Relaxed surfaces of HgAgInCdS4 (I-4)

Miller indices refer to the conventional cell with roughly a = 5.8 Å, c = 11.7 Å. A slab's termination, or an adsorbate's site, needn't be the most stable one. Unless it was free, the lattice is the bulk crystal's, which may come from another functional.

A (102) slab (5 Ag, 5 Cd, 5 Hg, 5 In and 20 S atoms), relaxed in r2SCAN+rVV10 with the first 8 atoms held:
40
Lattice="5.8104 0 0 0 16.5128 0 0 0 22.7241" pbc="T T F"
S 1.414 2.137 11.34
S 1.492 14.509 11.328
Cd 0 0.039 11.362
In 0 4.167 11.362
S 1.413 6.198 11.383
Ag 0 8.296 11.362
S 1.492 10.338 11.396
Hg 0 12.424 11.362
S 1.492 2.096 6.775
S 1.451 10.209 7.119
S 1.44 6.218 7.175
S 1.635 14.499 7.185
Hg 0.413 0.102 7.704
Cd 0.352 4.01 7.687
Ag 0.516 12.398 7.746
In 0.338 8.249 7.893
Ag 2.564 2.026 9.034
Cd 2.824 10.481 9.214
In 2.925 14.509 9.247
S 4.275 0.081 9.339
Hg 2.924 6.077 9.284
S 4.233 8.303 9.349
S 4.339 12.468 9.271
S 4.333 3.995 9.372
S 4.191 8.323 13.311
S 4.468 4.211 13.442
S 4.198 12.506 13.392
S 4.333 16.494 13.437
Hg 2.881 2.23 13.509
In 2.875 10.409 13.478
Cd 2.814 6.147 13.57
Ag 2.591 14.557 13.649
Hg 0.239 8.007 14.87
Cd 0.296 12.468 14.978
In 0.405 16.507 14.968
Ag 0.617 4.146 15.064
S 1.446 10.339 15.453
S 1.595 1.957 15.667
S 1.619 6.272 15.755
S 1.372 14.492 15.858

A (110) slab (3 Ag, 3 Cd, 3 Hg, 3 In and 12 S atoms), relaxed in r2SCAN+rVV10 with the first 8 atoms held:
24
Lattice="7.1615 0 0 -2.4473 6.7304 0 0 0 24.7269" pbc="T T F"
S 1.163 4.201 11.309
Cd 3.581 0 11.364
S 5.968 0.836 11.419
Ag -1.224 3.365 11.364
In 0 0 13.418
S 2.341 0.801 13.418
Hg 2.357 3.365 13.418
S 4.761 4.257 13.418
S 5.874 0.892 6.933
S 1.215 4.224 7.266
Cd -0.952 3.164 7.739
Ag 1.399 6.63 7.895
Hg 6.999 0.051 8.909
In 2.356 3.393 9.222
S 4.67 4.262 9.388
S 2.237 0.928 9.453
Cd -1.158 3.369 15.433
S 5.922 0.824 15.451
Ag 3.384 0.231 15.641
S 1.191 4.325 15.583
In 2.706 3.102 17.006
Hg -2.04 6.596 17.034
S 4.825 4.128 17.62
S 2.463 0.887 17.939

A (103) slab (8 Ag, 8 Cd, 8 Hg, 8 In and 32 S atoms), relaxed in r2SCAN+rVV10 with the first 22 atoms held:
64
Lattice="10.9 0 0 3.0973 11.2005 0 0 0 27.3768" pbc="T T F"
S 3.187 0.585 11.632
S 4.736 6.185 11.632
Cd 5.509 1.491 12.066
Cd 7.058 7.091 12.066
S 8.668 5.179 12.457
S 10.217 10.779 12.457
In 9.411 0.412 12.877
In 10.959 6.012 12.877
S 1.597 4.12 13.297
S 3.146 9.721 13.297
Ag 3.961 4.933 13.688
Ag 5.509 10.533 13.688
S 5.487 2.964 14.123
S 7.036 8.564 14.123
Hg 7.862 3.854 14.499
Hg 9.411 9.455 14.499
S 9.441 1.87 14.876
S 10.99 7.47 14.876
Cd 0.863 2.776 15.31
Cd 2.412 8.376 15.31
S 2.473 0.864 15.701
S 4.022 6.464 15.701
S 3.852 0.205 7.571
S 5.249 6.118 7.613
Hg 7.498 5.615 7.893
S 9.595 4.562 7.957
S 11.037 10.489 8.079
Ag 2.835 2.197 8.245
Hg 6.102 0.805 8.502
S 3.94 9.469 9.089
S 2.227 4.188 9.339
Cd 11.086 5.846 9.304
Cd 13.025 11.153 9.277
In 4.643 4.812 9.551
In 6.258 10.183 9.617
S 7.807 8.341 10.034
S 6.203 2.893 10.05
Ag 8.621 3.843 10.229
Ag 10.057 9.471 10.162
S 10.09 1.791 10.946
S 11.641 7.48 11.002
Hg 3.313 8.202 11.124
Hg 1.66 2.526 11.232
In 4.739 1.718 16.091
In 6.305 7.321 16.113
S 7.986 5.497 16.499
S 9.479 11.1 16.546
Ag 8.757 0.848 17.114
Ag 10.374 6.403 17.144
S 11.78 4.242 17.397
S 13.26 9.861 17.387
Hg 4.906 10.62 17.781
S 4.908 3.332 18.009
Hg 3.492 5.605 17.976
Cd 8.701 9.31 18.046
Cd 7.4 3.721 18.081
S 6.322 8.594 18.228
In 10.936 2.5 18.828
In 12.468 8.143 18.942
Ag 3.354 2.047 19.219
S 10.119 7.758 19.286
S 8.626 2.072 19.357
S 1.45 0.859 19.919
S 2.952 6.579 20.094

A (101) slab (6 Ag, 6 Cd, 6 Hg, 6 In and 24 S atoms), relaxed in r2SCAN+rVV10 with the first 22 atoms held:
48
Lattice="7.1615 0 0 -2.4473 10.6217 0 0 0 30.0203" pbc="T T F"
S 1.194 4.195 11.717
S 3.551 9.506 11.717
Hg 4.804 1.046 12.407
Hg 0 6.357 12.407
S 2.4 0.481 13.097
S 4.757 5.792 13.097
Ag 1.224 2.635 13.708
Ag 3.581 7.946 13.708
S 5.998 2.148 14.39
S 1.194 7.459 14.39
In 4.804 4.225 15.01
In 0 9.535 15.01
S 2.464 3.717 15.63
S 4.821 9.028 15.63
Cd 6.028 0.503 16.312
Cd 1.224 5.814 16.312
S -1.163 5.241 16.924
S 1.194 10.552 16.924
Hg 2.447 2.092 17.614
Hg 4.804 7.403 17.614
S 0.043 1.527 18.303
S 2.4 6.838 18.303
S 0.104 4.654 7.656
S 2.208 9.744 7.7
Hg 6.677 0.143 8.25
Ag -1.269 6.25 8.798
Ag 3.863 1.109 8.933
S 3.471 6.338 9.037
S 1.334 1.214 9.275
In 0.033 3.441 9.655
In 2.343 8.32 9.807
S -0.049 7.932 10.385
S 4.885 2.712 10.475
Cd 3.55 4.843 10.998
Cd -1.204 10.029 11.13
Ag 1.166 8.974 18.888
Ag 6.256 3.825 18.988
S 3.752 3.204 19.6
S -1.227 8.517 19.645
In 2.306 5.155 20.122
In 0.133 0.11 20.305
S 2.385 10.372 20.769
Cd -1.327 6.403 20.927
S 0.193 4.529 21.15
Cd 3.001 1.588 21.265
Hg 2.84 8.256 21.638
S 3.601 6.104 22.134
S 1.137 0.685 22.409

A (110) slab (6 Ag, 6 Cd, 6 Hg, 6 In and 24 S atoms), relaxed in r2SCAN+rVV10 with the first 24 atoms held:
48
Lattice="8.2172 0 0 0 11.7315 0 0 0 26.726" pbc="T T F"
Hg 0 0 11.309
In 4.109 0 11.309
S 1.999 4.408 11.309
S 6.218 4.408 11.309
In 0 5.866 11.309
Hg 4.109 5.866 11.309
S 2.11 10.274 11.309
S 6.108 10.274 11.309
S 4.108 1.458 13.308
S 0 7.323 13.308
S 0 1.458 13.418
Ag 2.054 2.933 13.363
Cd 6.163 2.933 13.363
S 4.109 7.323 13.418
Cd 2.054 8.799 13.363
Ag 6.163 8.799 13.363
In 0 0 15.417
Hg 4.109 0 15.417
S 2.11 4.408 15.417
S 6.108 4.408 15.417
Hg 0 5.866 15.417
In 4.109 5.866 15.417
S 1.999 10.274 15.417
S 6.218 10.274 15.417
S 2.145 9.99 6.828
S 6.33 9.877 7.214
Hg 4.19 10.948 7.702
In 0.204 10.805 7.974
S 0.042 1.323 8.993
S 4.137 1.334 9.189
S 3.89 7.17 9.219
Ag 1.934 8.765 9.156
S 8.176 7.227 9.313
Cd 5.983 8.394 9.41
Cd 2.051 2.576 9.723
Ag 6.239 2.509 9.806
Ag 1.979 8.375 16.92
Cd 6.166 8.441 17.003
Cd 2.235 2.529 17.316
S 0.041 1.362 17.413
S 4.327 1.304 17.507
S 4.08 7.2 17.537
Ag 6.283 2.899 17.57
S 8.175 7.188 17.733
In 8.013 4.939 18.752
Hg 4.028 5.083 19.024
S 1.888 4.011 19.512
S 6.073 4.124 19.899
